Relaxed structures from a DFT study of the reaction Sb(CH3)3(g) → Sb(CH3)2* + CH3* (dissociative adsorption) at two bonded surface atoms (bare Si and bare Si) on otherwise H-covered Si(110)

They can include metastable forms and reference structures, such as a clean host or a free molecule. Learned potentials proposed many of the starting structures, and made any amorphous part.

A molecule (3 C, 9 H and 1 Sb atoms), relaxed in r2SCAN+rVV10:
13
pbc="F F F"
Sb -0.665 -0.85 0.536
C -0.597 -0.617 -1.614
H -1.592 -0.384 -1.991
H 0.087 0.192 -1.871
H -0.256 -1.542 -2.077
C 1.483 -0.742 0.77
H 1.735 -0.623 1.823
H 1.942 -1.658 0.401
H 1.867 0.108 0.206
C -0.962 1.261 0.906
H -0.793 1.477 1.96
H -0.265 1.838 0.3
H -1.983 1.541 0.651

A slab (3 C, 31 H, 1 Sb and 60 Si atoms), relaxed in r2SCAN+rVV10 with the first 24 atoms held:
95
Lattice="11.5311 0 0 0 10.8716 0 0 0 25" pbc="T T F"
H 0 0.499 6
H 3.844 0.499 6
H 7.687 0.499 6
H 1.922 3.578 6
H 5.766 3.578 6
H 9.609 3.578 6
H 0 5.934 6
H 3.844 5.934 6
H 7.687 5.934 6
H 1.922 9.014 6
H 5.766 9.014 6
H 9.609 9.014 6
Si 0 1.359 7.217
Si 3.844 1.359 7.217
Si 7.687 1.359 7.217
Si 1.922 2.718 7.217
Si 5.766 2.718 7.217
Si 9.609 2.718 7.217
Si 0 6.795 7.217
Si 3.844 6.795 7.217
Si 7.687 6.795 7.217
Si 1.922 8.154 7.217
Si 5.766 8.154 7.217
Si 9.609 8.154 7.217
Si 3.844 0.006 9.138
Si 1.923 4.076 9.126
Si 5.763 4.075 9.138
Si 9.611 4.078 9.13
Si 0.003 5.434 9.13
Si 3.843 5.435 9.129
Si 7.685 5.432 9.125
Si 1.925 9.515 9.13
Si 5.761 9.515 9.129
Si 9.609 9.516 9.128
Si 0.002 10.87 9.129
Si 7.684 10.87 9.126
Si 0.009 1.358 11.046
Si 7.684 1.363 11.04
Si 1.931 2.716 11.04
Si 9.614 2.711 11.044
Si 0.004 6.794 11.049
Si 3.84 6.799 11.044
Si 7.68 6.8 11.033
Si 9.611 8.148 11.04
Si 3.841 1.342 11.079
Si 5.755 2.714 11.065
Si 1.922 8.162 11.055
Si 5.758 8.16 11.051
Si 7.695 5.434 12.942
Si 9.621 9.515 12.95
Si 7.685 10.85 12.937
Si 0.007 0 12.966
Si 1.922 4.051 12.97
Si 5.758 4.101 12.989
Si 9.613 4.078 12.958
Si 0.011 5.425 12.963
Si 3.825 5.436 12.961
Si 1.943 9.526 12.974
Si 5.739 9.527 12.967
Si 3.841 0.053 13.054
Si 5.622 2.525 14.739
Si 7.673 1.356 14.834
Si 2.001 2.641 14.846
Si 7.709 6.818 14.826
Si 0.014 1.379 14.867
Si 9.6 2.703 14.861
Si 0.01 6.796 14.869
Si 3.849 6.813 14.865
Si 5.779 8.147 14.871
Si 1.922 8.152 14.885
Si 9.629 8.154 14.859
Si 3.791 1.116 15.173
H 7.664 0.468 16.037
H 1.894 3.571 16.016
H 7.744 5.916 16.015
H 11.519 0.501 16.08
H 9.564 3.565 16.089
H 3.869 5.929 16.082
H 11.525 5.933 16.093
H 1.913 9.002 16.114
H 5.797 8.985 16.11
H 9.611 9.016 16.082
Sb 5.629 3.443 17.228
H 3.151 2.662 17.941
H 3.194 4.441 17.875
H 6.165 6.028 17.866
H 6.04 0.909 18.021
H 7.637 5.055 18.098
C 3.727 3.549 18.192
C 6.56 5.088 18.244
H 7.546 1.83 18.252
C 6.465 1.847 18.373
H 3.929 3.584 19.262
H 6.313 4.967 19.299
H 6.206 2.012 19.419

A slab (3 C, 31 H, 1 Sb and 60 Si atoms), relaxed in r2SCAN+rVV10 with the first 24 atoms held:
95
Lattice="11.5311 0 0 0 10.8716 0 0 0 25" pbc="T T F"
H 0 0.499 6
H 3.844 0.499 6
H 7.687 0.499 6
H 1.922 3.578 6
H 5.766 3.578 6
H 9.609 3.578 6
H 0 5.934 6
H 3.844 5.934 6
H 7.687 5.934 6
H 1.922 9.014 6
H 5.766 9.014 6
H 9.609 9.014 6
Si 0 1.359 7.217
Si 3.844 1.359 7.217
Si 7.687 1.359 7.217
Si 1.922 2.718 7.217
Si 5.766 2.718 7.217
Si 9.609 2.718 7.217
Si 0 6.795 7.217
Si 3.844 6.795 7.217
Si 7.687 6.795 7.217
Si 1.922 8.154 7.217
Si 5.766 8.154 7.217
Si 9.609 8.154 7.217
Si 3.845 0.006 9.138
Si 1.924 4.075 9.127
Si 5.764 4.075 9.138
Si 9.611 4.078 9.13
Si 0.004 5.434 9.13
Si 3.843 5.435 9.129
Si 7.686 5.432 9.125
Si 1.926 9.515 9.13
Si 5.761 9.515 9.129
Si 9.61 9.516 9.127
Si 0.002 10.87 9.129
Si 7.684 10.87 9.126
Si 0.01 1.359 11.046
Si 7.684 1.363 11.04
Si 1.932 2.716 11.041
Si 9.614 2.711 11.044
Si 0.006 6.793 11.049
Si 3.841 6.798 11.045
Si 7.682 6.8 11.032
Si 9.613 8.147 11.039
Si 3.842 1.341 11.079
Si 5.755 2.715 11.065
Si 1.923 8.161 11.055
Si 5.759 8.159 11.051
Si 7.697 5.435 12.942
Si 9.623 9.517 12.947
Si 7.685 10.849 12.935
Si 0.009 0.001 12.966
Si 1.924 4.049 12.973
Si 5.759 4.101 12.99
Si 9.614 4.077 12.959
Si 0.013 5.424 12.964
Si 3.826 5.437 12.962
Si 1.945 9.526 12.973
Si 5.74 9.524 12.968
Si 3.844 0.053 13.055
Si 5.626 2.524 14.741
Si 7.676 1.355 14.832
Si 2.006 2.638 14.848
Si 7.713 6.818 14.826
Si 0.017 1.379 14.868
Si 9.602 2.702 14.862
Si 0.009 6.798 14.869
Si 3.847 6.813 14.867
Si 5.779 8.145 14.875
Si 1.921 8.154 14.884
Si 9.63 8.157 14.856
Si 3.796 1.113 15.176
H 7.667 0.465 16.035
H 1.9 3.567 16.02
H 7.757 5.913 16.012
H 11.52 0.5 16.08
H 9.564 3.565 16.089
H 3.858 5.926 16.082
H 11.521 5.937 16.094
H 1.91 9.008 16.111
H 5.798 8.988 16.111
H 9.611 9.02 16.079
Sb 5.638 3.452 17.23
H 6.087 6.072 17.795
H 3.167 4.336 17.882
H 3.203 2.557 17.959
H 6.153 0.954 18.078
H 7.571 5.141 18.118
H 7.641 1.92 18.211
C 3.74 3.47 18.204
C 6.489 5.155 18.221
C 6.566 1.913 18.383
H 3.942 3.522 19.274
H 6.203 5.064 19.27
H 6.352 2.103 19.434
